Relaxed surfaces of CuAlZn6Se8 (F-43m)

Miller indices refer to the conventional cell with roughly a = 11.3 Å. A slab's termination, or an adsorbate's site, needn't be the most stable one. Unless it was free, the lattice is the bulk crystal's, which may come from another functional.

A (110) slab (3 Al, 3 Cu, 24 Se and 18 Zn atoms), relaxed in r2SCAN+rVV10:
48
Lattice="7.9557 0 0 0 11.251 0 0 0 26.1834" pbc="T T F"
Se 0 10.006 6.893
Se 3.978 9.977 7.126
Zn 1.909 8.881 7.643
Zn 6.047 8.881 7.643
Se 2.005 1.405 9.016
Se 5.951 1.405 9.016
Se 2.038 6.917 8.992
Se 5.918 6.917 8.992
Al 3.978 0.067 9.127
Zn 0 11.219 9.071
Cu 3.978 5.836 9.619
Zn 0 5.916 9.576
Zn 1.942 8.372 11.02
Zn 6.014 8.372 11.02
Zn 2.072 2.587 11.113
Zn 5.883 2.587 11.113
Se 0 4.111 11.149
Se 3.978 4.086 11.088
Se 0 9.775 11.073
Se 3.978 9.777 11.08
Zn 3.978 0.014 13.092
Se 1.913 1.243 13.092
Se 6.043 1.243 13.092
Zn 3.978 5.383 13.092
Al 0 5.528 13.092
Se 1.982 6.932 13.092
Se 5.973 6.932 13.092
Cu 0 11.055 13.092
Se 0 4.111 15.034
Zn 2.072 2.587 15.07
Zn 5.883 2.587 15.07
Se 3.978 4.086 15.096
Se 0 9.775 15.111
Se 3.978 9.777 15.104
Zn 1.942 8.372 15.163
Zn 6.014 8.372 15.163
Cu 3.978 5.836 16.564
Zn 0 5.916 16.607
Al 3.978 0.067 17.057
Zn 0 11.219 17.112
Se 2.005 1.405 17.168
Se 5.951 1.405 17.168
Se 2.038 6.917 17.191
Se 5.918 6.917 17.191
Zn 1.909 8.881 18.54
Zn 6.047 8.881 18.54
Se 3.978 9.977 19.057
Se 0 10.006 19.291
